Relaxed structures from a DFT study of Ru(chd)(CO)3 adsorbed on Ru(10-11)

They can include metastable forms and reference structures, such as a clean host or a free molecule. Learned potentials proposed many of the starting structures, and made any amorphous part.

A slab (C9H8O3Ru97), relaxed in rev-vdW-DF2 with the first 48 atoms held:
117
Lattice="12.7002 0 0 -2.2867 12.4927 0 0 0 25" pbc="T T F"
Ru -0.196 1.928 6
Ru 6.154 1.928 6
Ru 1.54 4.01 6
Ru 7.89 4.01 6
Ru 3.275 6.092 6
Ru 9.625 6.092 6
Ru -1.339 8.174 6
Ru 5.011 8.174 6
Ru 0.396 10.256 6
Ru 6.746 10.256 6
Ru 2.132 12.338 6
Ru 8.482 12.338 6
Ru 2.401 1.528 6.343
Ru 8.751 1.528 6.343
Ru 4.136 3.61 6.343
Ru 10.486 3.61 6.343
Ru -0.478 5.692 6.343
Ru 5.872 5.692 6.343
Ru 1.257 7.774 6.343
Ru 7.607 7.774 6.343
Ru 2.993 9.856 6.343
Ru 9.343 9.856 6.343
Ru -1.622 11.938 6.343
Ru 4.728 11.938 6.343
Ru 4.419 1.61 8.058
Ru 10.769 1.61 8.058
Ru -0.196 3.692 8.058
Ru 6.154 3.692 8.058
Ru 1.54 5.774 8.058
Ru 7.89 5.774 8.058
Ru 3.275 7.856 8.058
Ru 9.625 7.856 8.058
Ru -1.339 9.939 8.058
Ru 5.011 9.939 8.058
Ru 0.396 12.021 8.058
Ru 6.746 12.021 8.058
Ru 0.665 1.21 8.401
Ru 7.015 1.21 8.401
Ru 2.401 3.292 8.401
Ru 8.751 3.292 8.401
Ru 4.136 5.374 8.401
Ru 10.486 5.374 8.401
Ru -0.478 7.456 8.401
Ru 5.872 7.456 8.401
Ru 1.257 9.539 8.401
Ru 7.607 9.539 8.401
Ru 2.993 11.621 8.401
Ru 9.343 11.621 8.401
Ru 2.675 1.297 10.138
Ru 9.025 1.299 10.149
Ru 1.535 7.538 10.143
Ru 3.273 9.638 10.131
Ru -1.365 11.73 10.109
Ru 4.417 3.371 10.15
Ru 10.76 3.381 10.156
Ru -0.204 5.446 10.153
Ru 6.145 5.467 10.157
Ru 7.883 7.551 10.163
Ru 9.621 9.633 10.16
Ru 4.986 11.714 10.154
Ru 5.265 0.895 10.499
Ru 11.627 0.903 10.469
Ru 0.658 2.995 10.494
Ru 7.013 2.981 10.48
Ru 2.389 5.063 10.485
Ru 8.741 5.078 10.489
Ru 4.112 7.149 10.482
Ru 10.478 7.152 10.479
Ru -0.482 9.243 10.465
Ru 5.868 9.22 10.483
Ru 1.243 11.318 10.476
Ru 7.585 11.292 10.477
Ru 0.976 0.941 12.133
Ru 7.329 0.97 12.146
Ru 2.731 3.012 12.142
Ru 9.057 3.031 12.146
Ru 4.453 5.11 12.133
Ru 10.795 5.093 12.133
Ru -0.175 7.203 12.129
Ru 6.169 7.197 12.143
Ru 9.639 11.416 12.119
Ru 1.569 9.312 12.155
Ru 7.885 9.304 12.18
Ru 3.291 11.372 12.194
Ru 9.879 0.587 12.422
Ru 11.616 2.645 12.428
Ru 5.294 2.677 12.431
Ru 7.006 4.736 12.425
Ru 8.769 6.758 12.443
Ru 4.16 8.904 12.413
Ru 5.847 11.003 12.413
Ru 3.533 0.619 12.518
Ru 0.679 4.68 12.475
Ru 2.473 6.796 12.462
Ru -0.493 10.969 12.486
Ru 10.474 8.941 12.566
C 1.086 10.665 13.666
C 0.653 7.016 13.932
O 1.953 11.593 13.992
H 7.915 9.12 14.064
C 9.052 9.362 14.188
O 1.219 5.985 14.382
C 9.786 8.131 14.442
Ru 0.129 8.899 14.371
H 9.21 7.159 14.46
H 8.789 11.44 14.784
H -1.552 11.346 15.039
C 9.173 10.493 15.202
C 10.904 8.165 15.392
C 10.594 10.696 15.737
C 1.33 8.863 15.806
H 11.178 7.22 15.865
C -1.368 9.387 15.975
H 8.499 10.229 16.041
O 2.092 8.846 16.677
H 10.544 11.253 16.687
H -0.87 9.305 16.943

A slab (C9H8O3Ru97), relaxed in rev-vdW-DF2 with the first 48 atoms held:
117
Lattice="12.7002 0 0 -2.2867 12.4927 0 0 0 25" pbc="T T F"
Ru -0.196 1.928 6
Ru 6.154 1.928 6
Ru 1.54 4.01 6
Ru 7.89 4.01 6
Ru 3.275 6.092 6
Ru 9.625 6.092 6
Ru -1.339 8.174 6
Ru 5.011 8.174 6
Ru 0.396 10.256 6
Ru 6.746 10.256 6
Ru 2.132 12.338 6
Ru 8.482 12.338 6
Ru 2.401 1.528 6.343
Ru 8.751 1.528 6.343
Ru 4.136 3.61 6.343
Ru 10.486 3.61 6.343
Ru -0.478 5.692 6.343
Ru 5.872 5.692 6.343
Ru 1.257 7.774 6.343
Ru 7.607 7.774 6.343
Ru 2.993 9.856 6.343
Ru 9.343 9.856 6.343
Ru -1.622 11.938 6.343
Ru 4.728 11.938 6.343
Ru 4.419 1.61 8.058
Ru 10.769 1.61 8.058
Ru -0.196 3.692 8.058
Ru 6.154 3.692 8.058
Ru 1.54 5.774 8.058
Ru 7.89 5.774 8.058
Ru 3.275 7.856 8.058
Ru 9.625 7.856 8.058
Ru -1.339 9.939 8.058
Ru 5.011 9.939 8.058
Ru 0.396 12.021 8.058
Ru 6.746 12.021 8.058
Ru 0.665 1.21 8.401
Ru 7.015 1.21 8.401
Ru 2.401 3.292 8.401
Ru 8.751 3.292 8.401
Ru 4.136 5.374 8.401
Ru 10.486 5.374 8.401
Ru -0.478 7.456 8.401
Ru 5.872 7.456 8.401
Ru 1.257 9.539 8.401
Ru 7.607 9.539 8.401
Ru 2.993 11.621 8.401
Ru 9.343 11.621 8.401
Ru 2.678 1.294 10.143
Ru 6.148 5.468 10.13
Ru 7.879 7.549 10.143
Ru 9.618 9.628 10.145
Ru -1.351 11.707 10.149
Ru 5.011 11.702 10.147
Ru 9.028 1.3 10.151
Ru 4.413 3.389 10.175
Ru 10.753 3.386 10.159
Ru -0.191 5.455 10.155
Ru 1.528 7.539 10.156
Ru 3.269 9.63 10.163
Ru 5.274 0.911 10.482
Ru 11.619 0.909 10.485
Ru 0.661 2.975 10.482
Ru 6.996 2.984 10.481
Ru 2.396 5.053 10.479
Ru 8.747 5.054 10.478
Ru 4.121 7.134 10.501
Ru 10.481 7.134 10.476
Ru -0.489 9.221 10.472
Ru 5.869 9.226 10.463
Ru 1.257 11.323 10.473
Ru 7.604 11.311 10.479
Ru 0.97 0.946 12.133
Ru 7.35 0.934 12.135
Ru 9.026 3.03 12.139
Ru -0.189 7.221 12.132
Ru 6.169 7.218 12.136
Ru 7.905 9.293 12.138
Ru 3.311 11.4 12.136
Ru 9.642 11.368 12.142
Ru 2.733 3.041 12.193
Ru 4.434 5.14 12.194
Ru 10.733 5.151 12.175
Ru 1.547 9.319 12.161
Ru 3.527 0.513 12.417
Ru 9.888 0.573 12.426
Ru 11.617 2.594 12.445
Ru 7.024 4.771 12.404
Ru 8.713 6.847 12.413
Ru 10.474 8.914 12.416
Ru -0.505 10.992 12.416
Ru 5.865 10.982 12.426
Ru 5.38 2.598 12.476
Ru 0.596 4.733 12.541
Ru 2.429 6.854 12.511
Ru 4.154 8.952 12.469
C 2.505 8.426 13.845
C 3.848 3.423 13.937
H 10.73 5.015 14.083
C -0.817 5.128 14.186
C -0.205 3.82 14.346
Ru 2.64 4.891 14.279
H 11.791 2.917 14.394
O 4.739 2.789 14.541
H 0.054 7.101 14.548
O 2.425 8.654 15.017
C -0.474 6.3 15.108
C 0.979 3.689 15.2
H 1.377 2.682 15.345
C 3.776 5.869 15.437
H 11.289 6.763 15.458
C 1.34 4.74 16.08
O 4.478 6.439 16.158
C 0.387 5.891 16.317
H 0.929 6.772 16.692
H 1.964 4.478 16.938
H -0.287 5.569 17.135

A slab (C9H8O3Ru97), relaxed in rev-vdW-DF2 with the first 48 atoms held:
117
Lattice="12.7002 0 0 -2.2867 12.4927 0 0 0 25" pbc="T T F"
Ru -0.196 1.928 6
Ru 6.154 1.928 6
Ru 1.54 4.01 6
Ru 7.89 4.01 6
Ru 3.275 6.092 6
Ru 9.625 6.092 6
Ru -1.339 8.174 6
Ru 5.011 8.174 6
Ru 0.396 10.256 6
Ru 6.746 10.256 6
Ru 2.132 12.338 6
Ru 8.482 12.338 6
Ru 2.401 1.528 6.343
Ru 8.751 1.528 6.343
Ru 4.136 3.61 6.343
Ru 10.486 3.61 6.343
Ru -0.478 5.692 6.343
Ru 5.872 5.692 6.343
Ru 1.257 7.774 6.343
Ru 7.607 7.774 6.343
Ru 2.993 9.856 6.343
Ru 9.343 9.856 6.343
Ru -1.622 11.938 6.343
Ru 4.728 11.938 6.343
Ru 4.419 1.61 8.058
Ru 10.769 1.61 8.058
Ru -0.196 3.692 8.058
Ru 6.154 3.692 8.058
Ru 1.54 5.774 8.058
Ru 7.89 5.774 8.058
Ru 3.275 7.856 8.058
Ru 9.625 7.856 8.058
Ru -1.339 9.939 8.058
Ru 5.011 9.939 8.058
Ru 0.396 12.021 8.058
Ru 6.746 12.021 8.058
Ru 0.665 1.21 8.401
Ru 7.015 1.21 8.401
Ru 2.401 3.292 8.401
Ru 8.751 3.292 8.401
Ru 4.136 5.374 8.401
Ru 10.486 5.374 8.401
Ru -0.478 7.456 8.401
Ru 5.872 7.456 8.401
Ru 1.257 9.539 8.401
Ru 7.607 9.539 8.401
Ru 2.993 11.621 8.401
Ru 9.343 11.621 8.401
Ru -0.2 5.455 10.143
Ru 1.538 7.556 10.13
Ru 9.6 9.648 10.109
Ru -1.347 11.708 10.138
Ru 5.003 11.71 10.149
Ru 2.681 1.289 10.15
Ru 9.024 1.298 10.156
Ru 4.41 3.385 10.157
Ru 10.761 3.364 10.153
Ru 6.147 5.469 10.163
Ru 7.885 7.551 10.161
Ru 3.251 9.632 10.154
Ru 5.278 0.899 10.48
Ru 11.623 0.913 10.494
Ru 0.654 2.981 10.485
Ru 7.006 2.996 10.489
Ru 2.377 5.067 10.482
Ru 8.743 5.07 10.48
Ru 4.133 7.138 10.483
Ru 10.482 7.161 10.465
Ru -0.493 9.236 10.475
Ru 5.849 9.21 10.477
Ru 1.243 11.306 10.499
Ru 7.605 11.313 10.47
Ru 0.996 0.93 12.142
Ru 7.322 0.949 12.146
Ru 2.718 3.028 12.132
Ru 9.059 3.011 12.133
Ru 4.434 5.115 12.143
Ru 10.79 5.12 12.129
Ru 7.904 9.334 12.12
Ru 3.307 11.38 12.146
Ru 9.654 11.352 12.134
Ru -0.166 7.231 12.154
Ru 6.15 7.222 12.181
Ru 1.555 9.29 12.194
Ru 3.558 0.595 12.43
Ru 9.881 0.563 12.428
Ru 5.27 2.654 12.425
Ru 7.033 4.675 12.442
Ru 2.425 6.822 12.413
Ru 4.111 8.92 12.413
Ru 5.857 10.998 12.422
Ru 11.643 2.598 12.476
Ru 0.738 4.713 12.461
Ru 10.472 8.887 12.486
Ru -0.489 11.03 12.517
Ru 8.739 6.858 12.569
C -0.649 8.583 13.665
C 11.618 4.933 13.931
O 0.219 9.511 13.991
H 6.184 7.037 14.069
C 7.32 7.279 14.193
O -0.518 3.901 14.381
C 8.055 6.049 14.447
Ru 11.096 6.817 14.37
H 7.482 5.076 14.463
H 7.055 9.356 14.793
H 9.417 9.265 15.044
C 7.442 8.409 15.208
C 9.174 6.083 15.395
C 8.863 8.614 15.741
C -0.395 6.777 15.799
H 9.449 5.137 15.866
C 9.604 7.306 15.978
H 6.771 8.142 16.049
O 0.373 6.756 16.664
H 8.813 9.17 16.692
H 10.104 7.223 16.945
